Relaxed crystal structures

CeBi2O4Se (P4/mmm), relaxed in r2SCAN+rVV10:
{"group": "P4/mmm", "cell": {"a": 3.862, "c": 8.85}, "sites": [["Ce", "1a", 0, 0, 0], ["Bi", "2h", 0.5, 0.5, 0.295], ["O", "4i", 0, 0.5, 0.1534], ["Se", "1b", 0, 0, 0.5]]}

NaBiNi2O6 (P312), relaxed in r2SCAN+rVV10:
{"group": "P312", "cell": {"a": 5.19, "c": 5.559}, "sites": [["Bi", "1a", 0, 0, 0], ["Ni", "1c", "1/3", "2/3", 0], ["Ni", "1e", "2/3", "1/3", 0], ["Na", "1d", "1/3", "2/3", 0.5], ["O", "6l", 0.3678, 0.0214, 0.1845]]}

BiNi3O6 (C2/m), relaxed in r2SCAN+rVV10:
{"group": "C2/m", "cell": {"a": 4.965, "b": 8.683, "c": 5.661, "beta": 106.78}, "sites": [["Ni", "2a", 0, 0, 0], ["Ni", "4g", 0, 0.3335, 0], ["Bi", "2d", 0, 0.5, 0.5], ["O", "4i", 0.2718, 0, 0.8011], ["O", "8j", 0.2716, 0.3408, 0.8173]]}

KBiPt2O6 (C2/m), relaxed in r2SCAN+rVV10:
{"group": "C2/m", "cell": {"a": 5.638, "b": 9.491, "c": 6.596, "beta": 105.34}, "sites": [["Bi", "2a", 0, 0, 0], ["Pt", "4g", 0, 0.3321, 0], ["K", "2d", 0, 0.5, 0.5], ["O", "4i", 0.3154, 0, 0.8329], ["O", "8j", 0.2564, 0.316, 0.8289]]}

KBiPt2O6 (Cm), relaxed in r2SCAN+rVV10:
{"group": "Cm", "cell": {"a": 5.587, "b": 9.611, "c": 6.488, "beta": 103.03}, "sites": [["Bi", "2a", 0.025, 0, 0.08], ["Pt", "4b", -0.0018, 0.3325, -0.0246], ["K", "2a", 0.5581, 0, 0.5274], ["O", "2a", 0.2728, 0, 0.8369], ["O", "2a", 0.6359, 0, 0.1414], ["O", "4b", 0.3073, 0.3456, 0.8391], ["O", "4b", 0.7476, 0.2971, 0.1441]]}

Bi2Ni5O12 (C2/m), relaxed in r2SCAN+rVV10:
{"group": "I2/m", "cell": {"a": 4.871, "b": 8.447, "c": 10.553, "beta": 89.3}, "sites": [["Ni", "2a", 0, 0, 0], ["Ni", "4g", 0, 0.3334, 0], ["Ni", "4h", 0.5, 0.1669, 0], ["Bi", "4i", 0.0097, 0, 0.2898], ["O", "4i", 0.3524, 0, 0.0934], ["O", "8j", 0.8202, 0.1777, 0.0946], ["O", "4i", 0.8705, 0.5, 0.0997], ["O", "8j", 0.3114, 0.314, 0.0982]]}

BiNi3O6 (Cmcm), relaxed in r2SCAN+rVV10:
{"group": "Cmcm", "cell": {"a": 8.7, "b": 4.941, "c": 11.031}, "sites": [["Ni", "4a", 0, 0, 0], ["Ni", "8e", 0.3345, 0, 0], ["Bi", "4c", 0, 0.669, 0.25], ["O", "8f", 0, 0.3518, 0.1013], ["O", "16h", 0.3386, 0.3256, 0.0871]]}

BiCo3O6 (Cmcm), no spin, relaxed in r2SCAN+rVV10:
{"group": "Cmcm", "cell": {"a": 8.424, "b": 4.871, "c": 10.926}, "sites": [["Co", "4a", 0, 0, 0], ["Co", "8e", 0.332, 0, 0], ["Bi", "4c", 0, 0.6673, 0.25], ["O", "8f", 0, 0.3364, 0.0912], ["O", "16h", 0.3349, 0.3316, 0.0916]]}

Bi2Ni5O12 (C2/m), relaxed in r2SCAN+rVV10:
{"group": "I2/m", "cell": {"a": 4.867, "b": 8.499, "c": 10.885, "beta": 105.04}, "sites": [["Ni", "2a", 0, 0, 0], ["Ni", "4g", 0, 0.3337, 0], ["Ni", "4h", 0.5, 0.1671, 0], ["Bi", "4i", 0.8803, 0, 0.2892], ["O", "4i", 0.4096, 0, 0.0941], ["O", "8j", 0.8769, 0.1773, 0.0945], ["O", "4i", 0.9332, 0.5, 0.1007], ["O", "8j", 0.3727, 0.3145, 0.0977]]}
